Relaxed point defects in TaSi4N7 (F-43m)

Each is one defect in a periodic cell, named by the atoms that it adds and removes. Nearby atoms may have rearranged, and its site needn't be the most stable one. Unless it was free, the lattice is the bulk crystal's, which may come from another functional.

One interstitial He atom (HeN7Si4Ta), relaxed in r2SCAN with the lattice free:
13
Lattice="-4.082 4.0816 0.0003 4.082 0.0003 4.0816 0.0007 4.082 -4.082" pbc="T T T"
N -2.013 6.151 -3.976
N 0.028 4.11 -3.929
N -0.019 2.069 -1.888
N -2.014 4.063 -1.888
N 2.069 4.157 -1.888
Ta -2.013 6.151 -1.888
N 0.074 6.151 -1.889
N 2.068 2.069 0.199
He 0.027 4.111 0.152
Si 1.088 1.089 1.213
Si 3.048 3.05 1.213
Si 3.049 1.09 3.173
Si 1.088 3.049 3.174
